Relaxed structures: P63/mmc InGaO3(0001) on Fm-3m K2PdCl6(111)

4 cells of InGaO3(0001) on 1 of K2PdCl6(111), with [2-1-10] along [10-1]; the film is strained by +2.4% and +2.4% in the plane and −2.1% along its normal. The learned potential PET-MAD placed the film on the substrate, for up to three pairs of terminations. DFT then relaxed up to 6 Å on each side of the interface, with the rest of the substrate held and the rest of the film rigid, and the same atoms of each slab alone.

The interface (24 Cl, 12 Ga, 12 In, 8 K, 36 O and 4 Pd atoms), relaxed in r2SCAN+rVV10:
96
Lattice="6.8025 0 0 -3.4013 5.8911 0 0 0 53.76" pbc="T T F"
Cl 1.654 0.953 6.863
Cl 5.155 0.95 6.865
Cl 3.404 3.986 6.862
K 0.006 3.923 7.068
Pd -3.395 5.889 8.188
Cl 0.002 1.878 9.558
K 3.406 1.963 9.641
Cl -1.766 4.949 9.559
Cl 1.779 4.946 9.556
K 0 0 12.423
Cl 3.401 0.068 12.471
Cl 1.76 2.912 12.471
Cl 5.043 2.912 12.471
Pd 3.401 1.964 13.812
Cl 1.76 1.016 15.152
Cl 5.043 1.016 15.152
K 0 3.927 15.2
Cl 3.401 3.859 15.152
Cl 0 2.032 18.025
K 3.401 1.964 17.977
Cl -1.642 4.875 18.025
Cl 1.642 4.875 18.025
Pd 0 3.927 19.366
Cl -1.642 2.98 20.706
Cl 1.642 2.98 20.706
Cl 0 5.823 20.706
K 0 0 20.754
K 0 3.912 23.499
Cl 1.626 0.919 23.559
Cl 5.178 0.919 23.557
Cl 3.402 3.967 23.677
Pd 0 0.051 24.976
K 3.401 1.938 26.031
Cl -0.001 1.978 26.237
Cl -1.679 5.122 26.335
Cl 1.676 5.122 26.332
O 3.398 3.409 28.216
O -0.003 3.723 28.221
Ga -1.736 3.888 28.752
Ga 1.729 3.887 28.753
O -1.729 4.431 30.483
O 1.721 4.431 30.483
O 3.397 1.546 30.624
O -0.004 1.569 30.597
In 1.694 0.589 31.518
In 5.101 0.589 31.518
In 3.397 3.442 31.673
In -0.004 3.45 31.658
O 1.692 2.529 32.623
O 5.102 2.529 32.623
O -0.004 5.413 32.555
O 3.397 5.426 32.557
O 1.697 0.537 34.52
O 5.098 0.537 34.52
Ga 1.697 2.5 34.518
Ga 5.098 2.5 34.518
O -0.004 3.482 34.52
O 3.397 3.482 34.52
Ga -0.003 5.445 34.518
Ga 3.398 5.445 34.518
O 1.697 2.5 36.452
O 5.098 2.5 36.452
O -0.004 5.446 36.452
O 3.397 5.446 36.452
In 1.697 0.536 37.463
In 5.098 0.536 37.463
In -0.004 3.481 37.463
In 3.398 3.481 37.463
O -0.003 1.517 38.474
O 3.399 1.517 38.474
O -1.703 4.463 38.474
O 1.698 4.463 38.474
O 1.698 0.535 40.41
O 5.099 0.535 40.41
Ga -0.003 1.517 40.409
Ga 3.398 1.517 40.409
O -0.003 3.481 40.41
O 3.398 3.481 40.41
Ga -1.704 4.463 40.409
Ga 1.697 4.463 40.409
O -0.002 1.489 42.308
O 3.399 1.489 42.308
O -1.704 4.494 42.375
O 1.698 4.494 42.375
In 1.698 0.578 43.28
In 5.099 0.578 43.28
In -0.003 3.427 43.404
In 3.399 3.427 43.404
O 1.698 2.469 44.324
O 5.099 2.469 44.324
O -0.002 5.492 44.446
O 3.399 5.492 44.446
Ga -0.008 5.789 46.239
Ga 3.394 5.789 46.239
O -1.709 5.852 46.901
O 1.692 5.852 46.901

The strained slab of P63/mmc InGaO3(0001) alone (12 Ga, 12 In and 36 O atoms), relaxed in r2SCAN+rVV10:
60
Lattice="6.8025 0 0 -3.4013 5.8911 0 0 0 32" pbc="T T F"
O -0.004 4.019 6.591
O 3.397 4.019 6.591
Ga -1.705 4.078 7.244
Ga 1.696 4.078 7.244
O -1.705 4.409 9.025
O 1.697 4.409 9.025
O -0.004 1.548 9.132
O 3.398 1.548 9.132
In 1.697 0.584 10.056
In 5.098 0.584 10.056
In -0.004 3.433 10.192
In 3.397 3.433 10.192
O -0.004 5.41 11.088
O 3.397 5.41 11.088
O 1.697 2.518 11.157
O 5.098 2.518 11.157
O 1.696 0.524 13.054
O 5.097 0.524 13.054
Ga 1.696 2.488 13.053
Ga 5.097 2.488 13.053
O -0.005 3.47 13.054
O 3.396 3.47 13.054
Ga -0.005 5.433 13.053
Ga 3.397 5.433 13.053
O 1.696 2.488 14.986
O 5.097 2.488 14.986
O -0.005 5.434 14.986
O 3.396 5.434 14.986
In 1.696 0.524 15.998
In 5.097 0.524 15.998
In -0.005 3.469 15.998
In 3.397 3.469 15.998
O -0.004 1.505 17.008
O 3.397 1.505 17.008
O -1.704 4.45 17.008
O 1.697 4.45 17.008
O 1.697 0.523 18.945
O 5.098 0.523 18.945
Ga -0.004 1.505 18.943
Ga 3.397 1.505 18.943
O -0.004 3.469 18.945
O 3.397 3.469 18.945
Ga -1.705 4.451 18.943
Ga 1.696 4.451 18.943
O -0.003 1.477 20.843
O 3.398 1.477 20.843
O -1.705 4.482 20.909
O 1.697 4.482 20.909
In 1.697 0.566 21.814
In 5.098 0.566 21.814
In -0.004 3.415 21.938
In 3.398 3.415 21.938
O 1.697 2.457 22.859
O 5.098 2.457 22.859
O -0.003 5.479 22.98
O 3.398 5.479 22.98
Ga -0.009 5.777 24.773
Ga 3.392 5.777 24.773
O -1.71 5.84 25.435
O 1.691 5.84 25.435
